Relaxed structures: P63/mmc Mg(0001) on R-3m RbTbSe2(10-14)

18 cells of Mg(0001) on 4 of RbTbSe2(10-14), with [5-1-40] along [1-210]; the film is strained by +2.6% and −0.9% in the plane and −0.3% along its normal. The learned potential PET-MAD placed the film on the substrate, for up to three pairs of terminations. DFT then relaxed up to 6 Å on each side of the interface, with the rest of the substrate held and the rest of the film rigid, and the same atoms of each slab alone.

The interface (Mg90Rb24Se48Tb24), relaxed in r2SCAN+rVV10:
186
Lattice="-8.4301 0 0 -4.2151 -18.5577 0 0 0 43.2" pbc="T T F"
Se -8.428 -16.141 6.935
Se -4.213 -16.141 6.935
Rb -10.532 -9.625 6.928
Rb -6.317 -9.625 6.928
Se -8.428 -6.862 6.935
Se -4.213 -6.862 6.935
Rb -6.317 -0.346 6.928
Rb -2.102 -0.346 6.928
Tb -10.539 -14.332 7.415
Tb -6.324 -14.332 7.415
Se -8.43 -12.332 7.38
Se -4.215 -12.332 7.38
Tb -6.324 -5.053 7.415
Tb -2.109 -5.053 7.415
Se -8.43 -3.053 7.38
Se -4.215 -3.053 7.38
Rb -8.429 -16.972 10.243
Rb -4.214 -16.972 10.243
Se -10.538 -14.26 10.171
Se -6.323 -14.26 10.171
Rb -8.429 -7.693 10.243
Rb -4.214 -7.693 10.243
Se -6.323 -4.981 10.171
Se -2.108 -4.981 10.171
Tb -8.432 -12.254 10.26
Tb -4.217 -12.254 10.26
Tb -8.432 -2.975 10.26
Tb -4.217 -2.975 10.26
Se -10.539 -10.329 10.471
Se -6.324 -10.329 10.471
Se -6.324 -1.05 10.471
Se -2.109 -1.05 10.471
Se -8.43 -12.354 13.167
Se -4.215 -12.354 13.167
Se -8.43 -3.075 13.167
Se -4.215 -3.075 13.167
Rb -10.538 -15.023 13.382
Rb -6.323 -15.023 13.382
Tb -10.538 -10.384 13.382
Tb -6.323 -10.384 13.382
Rb -6.323 -5.744 13.382
Rb -2.107 -5.744 13.382
Tb -6.323 -1.105 13.382
Tb -2.107 -1.105 13.382
Se -8.43 -17.692 13.597
Se -4.215 -17.692 13.597
Se -8.43 -8.413 13.597
Se -4.215 -8.413 13.597
Se -10.538 -10.439 16.275
Se -6.323 -10.439 16.275
Se -6.323 -1.161 16.275
Se -2.107 -1.161 16.275
Tb -8.43 -17.748 16.49
Tb -4.215 -17.748 16.49
Rb -8.43 -13.108 16.49
Rb -4.215 -13.108 16.49
Tb -8.43 -8.469 16.49
Tb -4.215 -8.469 16.49
Rb -8.43 -3.829 16.49
Rb -4.215 -3.829 16.49
Se -10.538 -15.777 16.705
Se -6.323 -15.777 16.705
Se -6.323 -6.498 16.705
Se -2.107 -6.498 16.705
Se -8.441 -17.828 19.352
Se -4.231 -17.82 19.363
Se -8.427 -8.546 19.383
Se -4.199 -8.544 19.38
Tb -10.554 -15.863 19.583
Tb -6.351 -15.865 19.582
Rb -10.552 -11.215 19.613
Rb -6.329 -11.212 19.626
Tb -6.306 -6.581 19.593
Tb -2.098 -6.576 19.594
Rb -6.328 -1.922 19.589
Rb -2.099 -1.929 19.586
Se -8.45 -13.876 19.785
Se -4.249 -13.897 19.769
Se -8.418 -4.609 19.75
Se -4.197 -4.594 19.791
Se -10.566 -15.935 22.441
Se -6.395 -15.95 22.486
Se -6.291 -6.603 22.462
Se -2.082 -6.595 22.511
Rb -4.231 -18.548 22.649
Tb -8.495 -13.96 22.626
Tb -4.242 -13.991 22.597
Tb -8.39 -4.632 22.573
Tb -4.206 -4.641 22.632
Rb -4.229 -0.056 22.599
Rb -8.438 -9.288 22.697
Rb -4.226 -9.286 22.664
Se -6.31 -2.692 22.916
Se -2.047 -2.73 22.9
Se -6.359 -12.089 22.974
Se -10.629 -12.037 22.957
Mg -6.92 -16.249 25.377
Mg -1.908 -6.077 25.451
Mg -1.268 -2.897 25.538
Mg -6.253 -13.129 25.561
Mg -3.135 -12.16 25.607
Mg -6.527 -1.915 25.578
Mg -10.063 -17.34 25.93
Mg -4.948 -6.995 25.873
Mg -3.929 -15.208 25.966
Mg -7.345 -4.967 25.99
Mg -4.672 -18.321 26.141
Mg -9.212 -14.277 26.068
Mg -8.616 -11.118 26.071
Mg -5.608 -10.055 26.066
Mg -2.575 -9.071 26.103
Mg -7.966 -8.039 26.099
Mg -4.2 -3.979 26.103
Mg -3.489 -0.746 26.113
Mg -5.039 -11.932 28.447
Mg -8.78 -16.067 28.55
Mg -5.802 -15.006 28.453
Mg -11.114 -13.938 28.536
Mg -10.455 -10.879 28.546
Mg -9.103 -4.699 28.523
Mg -6.02 -3.642 28.526
Mg -2.922 -2.606 28.536
Mg -8.338 -1.628 28.482
Mg -6.462 -18.066 28.632
Mg -11.833 -17.025 28.591
Mg -8.054 -12.917 28.581
Mg -7.395 -9.818 28.637
Mg -4.368 -8.79 28.631
Mg -9.745 -7.753 28.591
Mg -6.689 -6.712 28.557
Mg -3.642 -5.737 28.569
Mg -5.339 -0.575 28.561
Mg -4.668 -18.384 31.126
Mg -10.054 -17.353 31.126
Mg -7.01 -16.323 31.126
Mg -3.966 -15.291 31.126
Mg -9.351 -14.261 31.126
Mg -6.307 -13.229 31.126
Mg -3.263 -12.198 31.126
Mg -8.649 -11.168 31.126
Mg -5.605 -10.137 31.126
Mg -2.561 -9.106 31.126
Mg -7.947 -8.075 31.126
Mg -4.902 -7.044 31.126
Mg -1.858 -6.013 31.126
Mg -7.244 -4.982 31.126
Mg -4.2 -3.951 31.126
Mg -1.155 -2.92 31.126
Mg -6.541 -1.889 31.126
Mg -3.497 -0.858 31.126
Mg -6.472 -18.086 33.713
Mg -11.858 -17.055 33.713
Mg -8.814 -16.024 33.713
Mg -5.77 -14.993 33.713
Mg -11.155 -13.962 33.713
Mg -8.111 -12.931 33.713
Mg -5.067 -11.9 33.713
Mg -10.453 -10.869 33.713
Mg -7.409 -9.838 33.713
Mg -4.365 -8.807 33.713
Mg -9.751 -7.776 33.713
Mg -6.706 -6.745 33.713
Mg -3.662 -5.714 33.713
Mg -9.048 -4.683 33.713
Mg -6.004 -3.652 33.713
Mg -2.96 -2.621 33.713
Mg -8.345 -1.59 33.713
Mg -5.301 -0.559 33.713
Mg -4.669 -18.386 36.318
Mg -10.055 -17.355 36.318
Mg -7.01 -16.324 36.318
Mg -3.966 -15.293 36.318
Mg -9.352 -14.262 36.318
Mg -6.308 -13.231 36.318
Mg -3.264 -12.2 36.318
Mg -8.65 -11.169 36.318
Mg -5.605 -10.138 36.318
Mg -2.561 -9.107 36.318
Mg -7.947 -8.076 36.318
Mg -4.903 -7.045 36.318
Mg -1.859 -6.014 36.318
Mg -7.245 -4.983 36.318
Mg -4.2 -3.952 36.318
Mg -1.156 -2.921 36.318
Mg -6.542 -1.89 36.318
Mg -3.498 -0.859 36.318

The strained slab of P63/mmc Mg(0001) alone (Mg90), relaxed in r2SCAN+rVV10:
90
Lattice="-8.4301 0 0 -4.2151 -18.5577 0 0 0 24" pbc="T T F"
Mg -4.673 -18.382 6.789
Mg -10.059 -17.351 6.787
Mg -7.015 -16.32 6.787
Mg -3.971 -15.289 6.788
Mg -9.357 -14.258 6.788
Mg -6.313 -13.227 6.788
Mg -3.269 -12.196 6.788
Mg -8.655 -11.165 6.788
Mg -5.611 -10.134 6.788
Mg -2.566 -9.103 6.788
Mg -7.952 -8.072 6.788
Mg -4.908 -7.041 6.788
Mg -1.863 -6.01 6.787
Mg -7.249 -4.979 6.788
Mg -4.205 -3.948 6.788
Mg -1.161 -2.917 6.788
Mg -6.547 -1.886 6.788
Mg -3.503 -0.855 6.788
Mg -6.469 -18.084 9.431
Mg -11.854 -17.053 9.431
Mg -8.81 -16.022 9.431
Mg -5.766 -14.991 9.431
Mg -11.152 -13.96 9.431
Mg -8.108 -12.929 9.431
Mg -5.064 -11.898 9.431
Mg -10.45 -10.867 9.431
Mg -7.405 -9.836 9.431
Mg -4.361 -8.806 9.431
Mg -9.747 -7.775 9.431
Mg -6.703 -6.743 9.431
Mg -3.658 -5.713 9.431
Mg -9.044 -4.682 9.431
Mg -6 -3.65 9.431
Mg -2.956 -2.619 9.431
Mg -8.342 -1.589 9.432
Mg -5.298 -0.558 9.431
Mg -4.669 -18.38 12
Mg -10.055 -17.349 12
Mg -7.011 -16.318 12
Mg -3.966 -15.287 12
Mg -9.352 -14.256 12
Mg -6.308 -13.225 12
Mg -3.264 -12.194 12
Mg -8.65 -11.163 12
Mg -5.606 -10.132 12
Mg -2.561 -9.101 12
Mg -7.947 -8.07 12
Mg -4.903 -7.039 12
Mg -1.859 -6.008 12
Mg -7.245 -4.977 12
Mg -4.2 -3.946 12
Mg -1.156 -2.915 12
Mg -6.542 -1.884 12
Mg -3.498 -0.853 12
Mg -6.473 -18.081 14.586
Mg -11.859 -17.05 14.586
Mg -8.815 -16.02 14.586
Mg -5.77 -14.989 14.586
Mg -11.156 -13.957 14.586
Mg -8.112 -12.926 14.586
Mg -5.068 -11.895 14.586
Mg -10.454 -10.865 14.586
Mg -7.409 -9.834 14.586
Mg -4.365 -8.803 14.586
Mg -9.751 -7.772 14.586
Mg -6.707 -6.741 14.586
Mg -3.663 -5.71 14.586
Mg -9.049 -4.679 14.586
Mg -6.005 -3.648 14.586
Mg -2.96 -2.617 14.586
Mg -8.346 -1.586 14.586
Mg -5.302 -0.555 14.586
Mg -4.669 -18.381 17.191
Mg -10.055 -17.35 17.191
Mg -7.011 -16.319 17.191
Mg -3.967 -15.288 17.191
Mg -9.353 -14.257 17.191
Mg -6.309 -13.226 17.191
Mg -3.264 -12.195 17.191
Mg -8.65 -11.164 17.191
Mg -5.606 -10.133 17.191
Mg -2.562 -9.102 17.191
Mg -7.948 -8.071 17.191
Mg -4.904 -7.04 17.191
Mg -1.859 -6.009 17.191
Mg -7.245 -4.978 17.191
Mg -4.201 -3.947 17.191
Mg -1.157 -2.916 17.191
Mg -6.543 -1.885 17.191
Mg -3.499 -0.854 17.191
